Relaxed structures from a DFT study of these cases:
- the reaction AcOH → OAc* + H* (by O-H scission; AcOH = acetic acid) on Cu2O(100) with 5.6 bridging OH per nm² (a model of copper's native oxide)
- the reaction OH* + AcOH → OAc* + H2O (AcOH = acetic acid) on Cu2O(100) with 5.6 bridging OH per nm² (a model of copper's native oxide)
- acetic acid adsorbed on Cu2O(100) with 5.6 bridging OH per nm² (a model of copper's native oxide)

They can include metastable forms and reference structures, such as a clean host or a free molecule. Learned potentials proposed many of the starting structures, and made any amorphous part.

A slab (C2Cu64H18O41), relaxed in r2SCAN+rVV10 with the first 56 atoms held:
125
Lattice="11.9648 0 0 0 11.9648 0 0 0 27.5" pbc="T T F"
H 2.984 0.804 6.008
H 8.967 0.816 6.012
H 5.975 3.802 6.002
H 11.955 3.81 6.005
H 2.991 6.791 6.003
H 8.97 6.787 6
H -0.001 9.783 6.015
H 5.982 9.79 6.003
O 5.976 2.989 6.521
O 11.957 2.994 6.521
O 2.989 5.976 6.522
O 8.971 5.975 6.521
O 5.98 8.975 6.521
O 11.962 8.967 6.53
O 2.984 11.954 6.526
O 8.966 11.963 6.525
Cu 1.565 0.014 7.71
Cu 4.402 0.014 7.711
Cu 7.549 0.019 7.712
Cu 10.384 0.017 7.71
Cu 1.411 3.013 7.706
Cu 4.558 3.011 7.706
Cu 7.394 3.013 7.707
Cu 10.54 3.014 7.707
Cu 1.57 6.001 7.706
Cu 4.406 5.999 7.708
Cu 7.552 5.999 7.706
Cu 10.388 6.001 7.708
Cu 1.416 8.988 7.714
Cu 4.563 8.997 7.706
Cu 7.397 8.995 7.708
Cu 10.542 8.988 7.713
O 5.975 0.001 8.656
O 2.984 2.988 8.651
O 8.967 2.99 8.653
O 5.98 5.982 8.652
O 11.962 5.983 8.652
O 2.992 8.972 8.655
O 8.968 8.971 8.656
O 11.957 11.963 8.655
Cu 2.983 1.487 9.714
Cu 5.978 1.505 9.71
Cu 8.969 1.488 9.714
Cu 11.958 1.503 9.708
Cu 2.985 4.491 9.708
Cu 5.98 4.481 9.716
Cu 8.97 4.493 9.71
Cu 11.96 4.482 9.714
Cu 2.989 7.469 9.715
Cu 5.978 7.486 9.708
Cu 8.969 7.469 9.718
Cu 11.961 7.485 9.71
Cu 2.986 10.476 9.71
Cu 5.977 10.464 9.718
Cu 8.969 10.476 9.71
Cu 11.958 10.46 9.715
O 6.009 2.99 10.79
O 11.938 2.99 10.788
O 2.955 5.981 10.79
O 8.985 5.98 10.793
O 0.039 8.97 10.787
O 5.973 8.971 10.786
O 2.955 11.958 10.792
O 8.981 11.96 10.791
Cu 4.458 5.97 11.848
Cu 7.495 8.968 11.819
Cu 1.46 0.029 11.867
Cu 4.457 0 11.853
Cu 10.473 0.029 11.871
Cu 1.477 2.986 11.857
Cu 4.51 2.985 11.852
Cu 7.488 2.985 11.886
Cu 10.462 2.986 11.895
Cu 1.461 5.946 11.868
Cu 10.476 5.948 11.874
Cu 7.484 5.975 11.861
Cu 1.466 8.964 11.937
Cu 4.485 8.965 11.862
Cu 10.57 8.967 11.926
Cu 7.483 11.962 11.862
O 5.963 0.004 12.903
O 11.952 0.035 12.95
O 3.002 2.982 12.896
O 5.963 5.968 12.899
O 3.002 8.961 12.941
O 8.999 8.967 12.874
O 8.969 2.982 12.976
O 11.955 5.946 12.953
Cu 0.123 7.734 13.695
Cu 0.132 10.207 13.681
Cu 8.923 7.394 13.823
Cu 6.032 7.541 13.838
Cu 6.032 10.395 13.841
Cu 8.928 10.539 13.825
Cu 2.936 1.421 13.858
Cu 9.021 1.399 13.908
Cu 0.01 1.608 13.884
Cu 5.981 1.569 13.863
Cu 0.009 4.372 13.885
Cu 5.979 4.404 13.861
Cu 2.945 4.542 13.86
Cu 9.017 4.567 13.906
Cu 2.858 7.4 13.891
Cu 2.852 10.524 13.886
O 2.806 0.002 15.033
O 5.952 2.987 15.048
O 2.821 5.958 15.039
O 6.004 8.967 15.011
O 11.923 2.989 15.111
O 8.992 6.013 15.051
O 9.005 11.918 15.055
H 9.847 6.126 15.494
O 11.396 7.862 15.52
H 6.816 8.965 15.534
O 11.409 10.097 15.504
H 9.865 11.805 15.487
H 0.761 2.99 15.646
H 6.763 2.988 15.572
H 3.59 5.985 15.622
H 3.569 11.941 15.623
C 11.163 8.984 16.05
H 9.47 9.334 17.27
C 10.507 9.012 17.402
H 10.52 8.031 17.869
H 10.994 9.75 18.038

A slab (C2Cu64H18O41), relaxed in r2SCAN+rVV10 with the first 56 atoms held:
125
Lattice="11.9648 0 0 0 11.9648 0 0 0 27.5" pbc="T T F"
H 2.984 0.804 6.008
H 8.967 0.816 6.012
H 5.975 3.802 6.002
H 11.955 3.81 6.005
H 2.991 6.791 6.003
H 8.97 6.787 6
H -0.001 9.783 6.015
H 5.982 9.79 6.003
O 5.976 2.989 6.521
O 11.957 2.994 6.521
O 2.989 5.976 6.522
O 8.971 5.975 6.521
O 5.98 8.975 6.521
O 11.962 8.967 6.53
O 2.984 11.954 6.526
O 8.966 11.963 6.525
Cu 1.565 0.014 7.71
Cu 4.402 0.014 7.711
Cu 7.549 0.019 7.712
Cu 10.384 0.017 7.71
Cu 1.411 3.013 7.706
Cu 4.558 3.011 7.706
Cu 7.394 3.013 7.707
Cu 10.54 3.014 7.707
Cu 1.57 6.001 7.706
Cu 4.406 5.999 7.708
Cu 7.552 5.999 7.706
Cu 10.388 6.001 7.708
Cu 1.416 8.988 7.714
Cu 4.563 8.997 7.706
Cu 7.397 8.995 7.708
Cu 10.542 8.988 7.713
O 5.975 0.001 8.656
O 2.984 2.988 8.651
O 8.967 2.99 8.653
O 5.98 5.982 8.652
O 11.962 5.983 8.652
O 2.992 8.972 8.655
O 8.968 8.971 8.656
O 11.957 11.963 8.655
Cu 2.983 1.487 9.714
Cu 5.978 1.505 9.71
Cu 8.969 1.488 9.714
Cu 11.958 1.503 9.708
Cu 2.985 4.491 9.708
Cu 5.98 4.481 9.716
Cu 8.97 4.493 9.71
Cu 11.96 4.482 9.714
Cu 2.989 7.469 9.715
Cu 5.978 7.486 9.708
Cu 8.969 7.469 9.718
Cu 11.961 7.485 9.71
Cu 2.986 10.476 9.71
Cu 5.977 10.464 9.718
Cu 8.969 10.476 9.71
Cu 11.958 10.46 9.715
O 6.008 2.99 10.794
O 11.95 2.99 10.783
O 3.033 5.976 10.78
O 8.956 5.978 10.791
O 5.943 8.971 10.794
O 11.943 8.97 10.814
O 3.026 11.962 10.782
O 8.953 11.962 10.789
Cu 1.493 2.986 11.833
Cu 1.54 6.023 11.839
Cu 10.467 6 11.834
Cu 1.535 11.911 11.845
Cu 10.462 11.94 11.834
Cu 4.511 2.986 11.86
Cu 7.491 2.988 11.885
Cu 10.467 2.985 11.869
Cu 4.509 5.973 11.873
Cu 7.479 5.975 11.882
Cu 1.462 8.963 11.889
Cu 4.454 8.967 11.878
Cu 7.445 8.966 11.854
Cu 10.491 8.969 11.944
Cu 4.503 11.963 11.871
Cu 7.473 11.961 11.875
O 2.993 2.985 12.894
O 0.024 6.061 12.858
O 8.937 8.969 12.927
O 0.018 11.881 12.861
O 5.986 0.006 12.953
O 8.988 2.986 12.958
O 5.991 5.968 12.957
O 2.955 8.965 12.951
Cu 0.014 1.521 13.769
Cu 0.015 4.456 13.767
Cu 3.005 1.418 13.851
Cu 8.931 1.413 13.906
Cu 5.989 1.58 13.897
Cu 5.991 4.393 13.901
Cu 3.008 4.551 13.851
Cu 8.964 4.562 13.902
Cu 3.027 7.388 13.882
Cu 8.91 7.392 13.872
Cu 5.969 7.547 13.892
Cu 5.967 10.391 13.888
Cu 3.028 10.543 13.881
Cu 8.866 10.551 13.866
Cu 11.67 7.381 14.107
Cu 11.592 10.602 14.127
O 11.932 2.989 14.898
O 2.974 0.01 15.045
O 2.976 5.957 15.048
O 5.944 2.986 15.098
O 8.866 5.984 15.079
O 5.92 8.97 15.072
O 8.789 11.957 15.078
H 0.745 2.989 15.47
H 3.771 0.024 15.589
H 6.752 2.983 15.625
H 3.774 5.944 15.59
H 9.662 6.039 15.625
H 6.726 8.972 15.603
H 9.568 11.886 15.647
O 11.363 7.868 15.865
O 11.211 10.104 15.866
C 11.161 8.976 16.43
C 10.797 8.954 17.887
H 9.707 8.964 17.969
H 11.168 8.049 18.361
H 11.178 9.841 18.386

A slab (Cu64H16O40), relaxed in r2SCAN+rVV10 with the first 56 atoms held:
120
Lattice="11.9648 0 0 0 11.9648 0 0 0 27.5" pbc="T T F"
H 2.984 0.804 6.008
H 8.967 0.816 6.012
H 5.975 3.802 6.002
H 11.955 3.81 6.005
H 2.991 6.791 6.003
H 8.97 6.787 6
H -0.001 9.783 6.015
H 5.982 9.79 6.003
O 5.976 2.989 6.521
O 11.957 2.994 6.521
O 2.989 5.976 6.522
O 8.971 5.975 6.521
O 5.98 8.975 6.521
O 11.962 8.967 6.53
O 2.984 11.954 6.526
O 8.966 11.963 6.525
Cu 1.565 0.014 7.71
Cu 4.402 0.014 7.711
Cu 7.549 0.019 7.712
Cu 10.384 0.017 7.71
Cu 1.411 3.013 7.706
Cu 4.558 3.011 7.706
Cu 7.394 3.013 7.707
Cu 10.54 3.014 7.707
Cu 1.57 6.001 7.706
Cu 4.406 5.999 7.708
Cu 7.552 5.999 7.706
Cu 10.388 6.001 7.708
Cu 1.416 8.988 7.714
Cu 4.563 8.997 7.706
Cu 7.397 8.995 7.708
Cu 10.542 8.988 7.713
O 5.975 0.001 8.656
O 2.984 2.988 8.651
O 8.967 2.99 8.653
O 5.98 5.982 8.652
O 11.962 5.983 8.652
O 2.992 8.972 8.655
O 8.968 8.971 8.656
O 11.957 11.963 8.655
Cu 2.983 1.487 9.714
Cu 5.978 1.505 9.71
Cu 8.969 1.488 9.714
Cu 11.958 1.503 9.708
Cu 2.985 4.491 9.708
Cu 5.98 4.481 9.716
Cu 8.97 4.493 9.71
Cu 11.96 4.482 9.714
Cu 2.989 7.469 9.715
Cu 5.978 7.486 9.708
Cu 8.969 7.469 9.718
Cu 11.961 7.485 9.71
Cu 2.986 10.476 9.71
Cu 5.977 10.464 9.718
Cu 8.969 10.476 9.71
Cu 11.958 10.46 9.715
O 5.978 2.99 10.792
O 11.963 2.99 10.788
O 2.986 5.977 10.789
O 8.967 5.978 10.793
O 5.983 8.971 10.791
O 11.962 8.97 10.792
O 2.98 11.962 10.791
O 8.968 11.962 10.791
Cu 1.489 2.986 11.864
Cu 4.489 2.986 11.869
Cu 7.472 2.986 11.864
Cu 10.475 2.986 11.867
Cu 1.497 5.976 11.868
Cu 4.478 5.975 11.864
Cu 7.478 5.976 11.87
Cu 10.461 5.976 11.865
Cu 1.491 8.967 11.865
Cu 4.494 8.968 11.868
Cu 7.474 8.968 11.867
Cu 10.474 8.968 11.87
Cu 1.493 11.957 11.871
Cu 4.475 11.958 11.863
Cu 7.479 11.959 11.868
Cu 10.46 11.959 11.866
O 2.988 2.987 12.929
O 8.974 2.985 12.926
O 5.977 5.975 12.93
O 11.962 5.975 12.928
O 2.993 8.967 12.927
O 8.975 8.97 12.932
O 5.976 11.955 12.925
O 11.958 11.955 12.932
Cu 2.999 1.412 13.874
Cu 8.972 1.412 13.874
Cu 0.005 1.565 13.875
Cu 5.987 1.563 13.872
Cu 0.005 4.402 13.874
Cu 5.989 4.401 13.874
Cu 2.999 4.56 13.875
Cu 8.975 4.557 13.873
Cu 2.999 7.394 13.874
Cu 8.974 7.395 13.875
Cu 0.014 7.547 13.876
Cu 5.991 7.549 13.875
Cu 0.013 10.382 13.879
Cu 5.991 10.384 13.875
Cu 2.998 10.54 13.874
Cu 8.971 10.543 13.877
O 5.953 2.981 15.057
O 11.933 2.984 15.059
O 2.965 5.977 15.061
O 8.935 5.975 15.059
O 5.959 8.966 15.062
O 11.949 8.964 15.063
O 2.964 11.958 15.059
O 8.929 11.961 15.062
H 0.773 2.984 15.593
H 6.758 2.98 15.59
H 3.772 5.977 15.592
H 9.738 5.976 15.593
H 0.793 8.964 15.591
H 6.766 8.966 15.591
H 3.769 11.958 15.591
H 9.732 11.96 15.598

A slab (C2Cu64H20O42), relaxed in r2SCAN+rVV10 with the first 56 atoms held:
128
Lattice="11.9648 0 0 0 11.9648 0 0 0 27.5" pbc="T T F"
H 2.984 0.804 6.008
H 8.967 0.816 6.012
H 5.975 3.802 6.002
H 11.955 3.81 6.005
H 2.991 6.791 6.003
H 8.97 6.787 6
H -0.001 9.783 6.015
H 5.982 9.79 6.003
O 5.976 2.989 6.521
O 11.957 2.994 6.521
O 2.989 5.976 6.522
O 8.971 5.975 6.521
O 5.98 8.975 6.521
O 11.962 8.967 6.53
O 2.984 11.954 6.526
O 8.966 11.963 6.525
Cu 1.565 0.014 7.71
Cu 4.402 0.014 7.711
Cu 7.549 0.019 7.712
Cu 10.384 0.017 7.71
Cu 1.411 3.013 7.706
Cu 4.558 3.011 7.706
Cu 7.394 3.013 7.707
Cu 10.54 3.014 7.707
Cu 1.57 6.001 7.706
Cu 4.406 5.999 7.708
Cu 7.552 5.999 7.706
Cu 10.388 6.001 7.708
Cu 1.416 8.988 7.714
Cu 4.563 8.997 7.706
Cu 7.397 8.995 7.708
Cu 10.542 8.988 7.713
O 5.975 0.001 8.656
O 2.984 2.988 8.651
O 8.967 2.99 8.653
O 5.98 5.982 8.652
O 11.962 5.983 8.652
O 2.992 8.972 8.655
O 8.968 8.971 8.656
O 11.957 11.963 8.655
Cu 2.983 1.487 9.714
Cu 5.978 1.505 9.71
Cu 8.969 1.488 9.714
Cu 11.958 1.503 9.708
Cu 2.985 4.491 9.708
Cu 5.98 4.481 9.716
Cu 8.97 4.493 9.71
Cu 11.96 4.482 9.714
Cu 2.989 7.469 9.715
Cu 5.978 7.486 9.708
Cu 8.969 7.469 9.718
Cu 11.961 7.485 9.71
Cu 2.986 10.476 9.71
Cu 5.977 10.464 9.718
Cu 8.969 10.476 9.71
Cu 11.958 10.46 9.715
O 9.005 0 10.797
O 6.013 2.993 10.795
O 11.951 2.989 10.784
O 3.014 5.976 10.787
O 8.953 5.978 10.788
O 6.023 8.969 10.791
O 11.959 8.969 10.793
O 2.871 11.962 10.788
Cu 4.406 0.016 11.795
Cu 7.455 0.022 11.793
Cu 1.484 2.986 11.849
Cu 4.501 2.988 11.847
Cu 1.507 5.971 11.84
Cu 10.451 5.99 11.845
Cu 1.537 8.957 11.784
Cu 4.515 8.974 11.841
Cu 10.461 8.985 11.849
Cu 7.504 2.992 11.884
Cu 10.485 2.963 11.891
Cu 4.509 5.976 11.862
Cu 7.481 5.978 11.883
Cu 7.514 8.998 11.875
Cu 10.458 11.937 11.935
Cu 1.439 11.892 11.954
O 5.926 0.034 12.82
O 2.991 2.984 12.901
O 11.959 5.99 12.888
O 3.002 8.986 12.89
O 9.002 2.97 12.969
O 5.993 5.982 12.954
O 9.007 9.064 12.96
O 11.923 11.873 13.046
Cu 0.204 7.597 13.739
Cu 3.016 1.408 13.849
Cu 5.892 1.59 13.815
Cu 0.063 4.43 13.848
Cu 3.025 4.56 13.844
Cu 3.053 7.399 13.824
Cu 5.922 10.43 13.797
Cu 3.137 10.565 13.82
Cu 8.659 1.427 13.907
Cu 0.079 1.563 13.865
Cu 5.942 4.399 13.885
Cu 8.993 4.569 13.874
Cu 8.971 7.472 13.868
Cu 5.969 7.577 13.864
Cu 8.648 10.647 13.852
Cu 11.166 11.234 14.613
O 0.359 9.072 14.876
O 8.18 0.051 15.046
O 0.076 3.012 15.02
O 3.02 5.987 15.02
O 8.932 6.025 15.012
O 5.891 9.023 15.014
O 3.041 11.95 15.039
O 5.826 2.973 15.055
H 1.276 9.289 15.102
H 0.885 3.017 15.546
H 3.832 5.979 15.542
H 6.696 9.05 15.547
H 3.851 0.021 15.564
H 6.618 2.933 15.605
H 9.702 6.048 15.593
H 11.717 8.96 15.783
H 8.842 11.936 15.756
O 10.396 10.999 16.313
O 10.859 8.859 16.799
C 10.251 9.939 17.006
H 8.307 10.356 17.771
C 9.276 10.021 18.146
H 9.176 9.06 18.642
H 9.618 10.773 18.857
